Relaxed structures: Pm-3m ZrRu(100) on P63mc GaN(10-10)

5 cells of ZrRu(100) on 3 of GaN(10-10), with [010] along [1-210]; the film is strained by −2.2% and −4.4% in the plane and +2.0% along its normal. The learned potential PET-MAD placed the film on the substrate, for up to three pairs of terminations. DFT then relaxed up to 6 Å on each side of the interface, with the rest of the substrate held and the rest of the film rigid, and the same atoms of each slab alone.

The interface (42 Ga, 42 N, 20 Ru and 20 Zr atoms), relaxed in r2SCAN+rVV10:
124
Lattice="3.1824 0 0 0 15.5482 0 0 0 44.8" pbc="T T F"
N 0.001 3.224 6.912
N 0.001 8.407 6.912
N 0.001 13.59 6.912
Ga 3.181 5.015 7.175
Ga 3.181 10.198 7.175
Ga 3.181 15.38 7.175
Ga 1.593 2.605 7.716
Ga 1.593 7.788 7.716
Ga 1.593 12.971 7.716
N 1.591 0.658 7.79
N 1.591 5.841 7.79
N 1.591 11.024 7.79
N 1.592 3.223 9.636
N 1.592 8.406 9.636
N 1.592 13.588 9.636
Ga 1.59 5.163 9.69
Ga 1.59 10.346 9.69
Ga 1.59 15.528 9.69
Ga 0.001 2.606 10.544
Ga 0.001 7.788 10.544
Ga 0.001 12.971 10.544
N 3.181 0.646 10.554
N 3.181 5.829 10.554
N 3.181 11.012 10.554
Ga 0 0 12.393
N 0 3.23 12.393
Ga 0 5.183 12.393
N 0 8.413 12.393
Ga 0 10.365 12.393
N 0 13.596 12.393
N 1.591 0.639 13.311
Ga 1.591 2.591 13.311
N 1.591 5.822 13.311
Ga 1.591 7.774 13.311
N 1.591 11.004 13.311
Ga 1.591 12.957 13.311
Ga 1.591 0 15.149
N 1.591 3.23 15.149
Ga 1.591 5.183 15.149
N 1.591 8.413 15.149
Ga 1.591 10.365 15.149
N 1.591 13.596 15.149
N 0 0.639 16.067
Ga 0 2.591 16.067
N 0 5.822 16.067
Ga 0 7.774 16.067
N 0 11.004 16.067
Ga 0 12.957 16.067
Ga 0 0 17.905
N 0 3.23 17.905
Ga 0 5.183 17.905
N 0 8.413 17.905
Ga 0 10.365 17.905
N 0 13.596 17.905
N 1.591 0.639 18.823
Ga 1.591 2.591 18.823
N 1.591 5.822 18.823
Ga 1.591 7.774 18.823
N 1.591 11.004 18.823
Ga 1.591 12.957 18.823
N 1.63 3.246 20.635
N 1.552 13.601 20.627
Ga 1.622 5.197 20.661
N 1.614 8.418 20.661
Ga 1.574 10.367 20.685
Ga 1.562 15.545 20.667
Ga 0.041 2.59 21.527
Ga 3.141 12.953 21.52
N 3.148 0.651 21.595
N 0.033 5.837 21.587
Ga 0.029 7.795 21.591
N 3.158 11.007 21.627
N 0.155 3.198 23.336
N 3.083 13.648 23.286
Ga 3.074 0.04 23.449
Ga 0.076 5.145 23.398
N 0.082 8.457 23.425
Ga 3.115 10.423 23.514
N 1.678 5.766 24.348
Ga 1.512 13.135 24.272
Ga 1.781 2.66 24.356
Ga 1.715 7.772 24.391
N 1.458 0.531 24.529
N 1.51 11.086 24.502
Zr 1.151 5.66 26.443
Zr 1.046 14.983 26.447
Zr 0.926 11.774 26.53
Zr 0.416 8.706 26.691
Zr 0.554 2.506 26.757
Ru 2.475 13.379 28.193
Ru 2.38 0.925 28.319
Ru 2.389 4.078 28.313
Ru 2.4 7.14 28.325
Ru 2.317 10.276 28.317
Zr 0.799 11.837 29.92
Zr 0.837 14.911 29.907
Zr 0.745 2.483 29.99
Zr 0.817 5.598 29.953
Zr 0.731 8.717 29.982
Ru 2.371 0.925 31.61
Ru 2.363 4.05 31.619
Ru 2.358 7.155 31.618
Ru 2.36 10.278 31.612
Ru 2.381 13.379 31.593
Zr 0.774 2.494 33.287
Zr 0.774 5.603 33.287
Zr 0.774 8.713 33.287
Zr 0.774 11.823 33.287
Zr 0.774 14.932 33.287
Ru 2.363 0.935 34.877
Ru 2.363 4.045 34.877
Ru 2.363 7.154 34.877
Ru 2.363 10.264 34.877
Ru 2.363 13.374 34.877
Zr 0.773 2.486 36.638
Zr 0.773 5.596 36.638
Zr 0.773 8.706 36.638
Zr 0.773 11.815 36.638
Zr 0.773 14.925 36.638
Ru 2.363 0.932 37.976
Ru 2.363 4.042 37.976
Ru 2.363 7.151 37.976
Ru 2.363 10.261 37.976
Ru 2.363 13.37 37.976

The strained slab of Pm-3m ZrRu(100) alone (20 Ru and 20 Zr atoms), relaxed in r2SCAN+rVV10:
40
Lattice="3.1824 0 0 0 15.5482 0 0 0 25.6" pbc="T T F"
Zr 0.167 2.623 7.177
Zr 0.172 5.724 7.18
Zr 0.165 8.823 7.176
Zr 0.174 11.933 7.186
Zr 0.173 15.058 7.186
Ru 1.761 1.056 8.753
Ru 1.76 4.166 8.753
Ru 1.759 7.277 8.753
Ru 1.76 10.387 8.753
Ru 1.76 13.496 8.752
Zr 0.166 2.611 10.468
Zr 0.172 5.721 10.469
Zr 0.165 8.831 10.468
Zr 0.171 11.94 10.471
Zr 0.17 15.05 10.471
Ru 1.76 1.057 12.113
Ru 1.76 4.166 12.113
Ru 1.76 7.277 12.113
Ru 1.76 10.386 12.113
Ru 1.761 13.496 12.114
Zr 0.169 2.612 13.797
Zr 0.169 5.722 13.797
Zr 0.169 8.832 13.797
Zr 0.169 11.941 13.797
Zr 0.169 15.051 13.797
Ru 1.758 1.054 15.387
Ru 1.758 4.164 15.387
Ru 1.758 7.273 15.387
Ru 1.758 10.383 15.387
Ru 1.758 13.493 15.387
Zr 0.167 2.605 17.148
Zr 0.167 5.715 17.148
Zr 0.167 8.825 17.148
Zr 0.167 11.934 17.148
Zr 0.167 15.044 17.148
Ru 1.758 1.051 18.487
Ru 1.758 4.16 18.487
Ru 1.758 7.27 18.487
Ru 1.758 10.38 18.487
Ru 1.758 13.489 18.487

The interface (42 Ga, 42 N, 20 Ru and 20 Zr atoms), relaxed in r2SCAN+rVV10:
124
Lattice="3.1824 0 0 0 15.5482 0 0 0 44.8" pbc="T T F"
N 0.001 3.224 6.931
N 0.001 8.407 6.931
N 0.001 13.59 6.931
Ga 3.181 5.015 7.194
Ga 3.181 10.198 7.194
Ga 3.181 15.38 7.194
Ga 1.593 2.605 7.735
Ga 1.593 7.788 7.735
Ga 1.593 12.971 7.735
N 1.591 0.658 7.809
N 1.591 5.841 7.809
N 1.591 11.024 7.809
N 1.592 3.223 9.655
Ga 1.59 5.163 9.709
N 1.592 8.406 9.655
Ga 1.59 10.346 9.709
N 1.592 13.588 9.655
Ga 1.59 15.528 9.709
N 3.181 0.646 10.573
Ga 0.001 2.606 10.563
N 3.181 5.829 10.573
Ga 0.001 7.788 10.563
N 3.181 11.012 10.573
Ga 0.001 12.971 10.563
Ga 0 0 12.412
N 0 3.23 12.412
Ga 0 5.183 12.412
N 0 8.413 12.412
Ga 0 10.365 12.412
N 0 13.596 12.412
N 1.591 0.639 13.33
Ga 1.591 2.591 13.33
N 1.591 5.822 13.33
Ga 1.591 7.774 13.33
N 1.591 11.004 13.33
Ga 1.591 12.957 13.33
Ga 1.591 0 15.168
N 1.591 3.23 15.168
Ga 1.591 5.183 15.168
N 1.591 8.413 15.168
Ga 1.591 10.365 15.168
N 1.591 13.596 15.168
N 0 0.639 16.086
Ga 0 2.591 16.086
N 0 5.822 16.086
Ga 0 7.774 16.086
N 0 11.004 16.086
Ga 0 12.957 16.086
Ga 0 0 17.924
N 0 3.23 17.924
Ga 0 5.183 17.924
N 0 8.413 17.924
Ga 0 10.365 17.924
N 0 13.596 17.924
N 1.591 0.639 18.843
Ga 1.591 2.591 18.843
N 1.591 5.822 18.843
Ga 1.591 7.774 18.843
N 1.591 11.004 18.843
Ga 1.591 12.957 18.843
Ga 1.591 0.022 20.693
N 1.591 3.226 20.679
Ga 1.591 5.171 20.712
N 1.591 8.409 20.665
Ga 1.591 10.359 20.656
N 1.591 13.614 20.659
Ga 0 7.74 21.544
N 0 11.015 21.544
Ga 0 12.966 21.543
N 0 0.641 21.622
Ga 0 2.598 21.61
N 0 5.811 21.662
N 0 8.416 23.346
N 0 3.286 23.427
Ga 0 10.364 23.361
N 0.001 13.579 23.382
Ga 0 15.545 23.49
Ga 0 5.237 23.579
Ga 1.592 12.864 24.248
N 1.591 0.689 24.32
Ga 1.591 7.98 24.313
N 1.591 10.921 24.251
Ga 1.591 2.644 24.359
N 1.591 5.776 24.593
Ru 1.59 4.335 26.35
Ru 1.591 10.443 26.278
Ru 1.59 0.877 26.371
Ru 1.59 6.977 26.459
Ru 1.59 13.515 26.599
Zr 3.181 2.555 27.68
Zr 3.181 8.771 27.696
Zr 3.181 11.879 27.891
Zr 3.181 5.632 28.028
Zr 3.181 15.018 27.994
Ru 1.59 10.301 29.548
Ru 1.59 1.02 29.594
Ru 1.59 4.074 29.594
Ru 1.59 7.231 29.592
Ru 1.59 13.427 29.671
Zr 3.181 2.547 31.176
Zr 3.181 8.771 31.165
Zr 3.181 11.861 31.218
Zr 3.181 5.659 31.254
Zr 3.181 14.994 31.251
Ru 1.59 0.992 32.893
Ru 1.59 4.102 32.893
Ru 1.59 7.212 32.893
Ru 1.59 10.321 32.893
Ru 1.59 13.431 32.893
Zr 0.003 2.549 34.545
Zr 0.003 5.658 34.545
Zr 0.003 8.768 34.545
Zr 0.003 11.877 34.545
Zr 0.003 14.987 34.545
Ru 1.59 0.991 36.253
Ru 1.59 4.101 36.253
Ru 1.59 7.211 36.253
Ru 1.59 10.32 36.253
Ru 1.59 13.43 36.253
Zr 0 2.55 37.903
Zr 0 5.66 37.903
Zr 0 8.769 37.903
Zr 0 11.879 37.903
Zr 0 14.989 37.903

The strained slab of Pm-3m ZrRu(100) alone (20 Ru and 20 Zr atoms), relaxed in r2SCAN+rVV10:
40
Lattice="3.1824 0 0 0 15.5482 0 0 0 25.6" pbc="T T F"
Ru 1.587 0.982 7.082
Ru 1.587 4.091 7.082
Ru 1.587 7.201 7.082
Ru 1.587 10.311 7.082
Ru 1.587 13.42 7.082
Zr 3.178 2.537 8.459
Zr 3.178 5.646 8.459
Zr 3.178 8.756 8.459
Zr 3.178 11.866 8.459
Zr 3.178 14.975 8.459
Ru 1.587 0.982 10.2
Ru 1.587 4.092 10.2
Ru 1.587 7.201 10.2
Ru 1.587 10.311 10.2
Ru 1.587 13.421 10.2
Zr 3.178 2.538 11.796
Zr 3.178 5.648 11.796
Zr 3.178 8.757 11.796
Zr 3.178 11.867 11.796
Zr 3.178 14.976 11.796
Ru 1.587 0.983 13.474
Ru 1.587 4.093 13.474
Ru 1.587 7.202 13.474
Ru 1.587 10.312 13.474
Ru 1.587 13.422 13.474
Zr 3.182 2.539 15.126
Zr 3.182 5.649 15.126
Zr 3.182 8.759 15.126
Zr 3.182 11.868 15.126
Zr 3.182 14.978 15.126
Ru 1.587 0.982 16.834
Ru 1.587 4.092 16.834
Ru 1.587 7.201 16.834
Ru 1.587 10.311 16.834
Ru 1.587 13.421 16.834
Zr 3.179 2.541 18.484
Zr 3.179 5.65 18.484
Zr 3.179 8.76 18.484
Zr 3.179 11.87 18.484
Zr 3.179 14.979 18.484
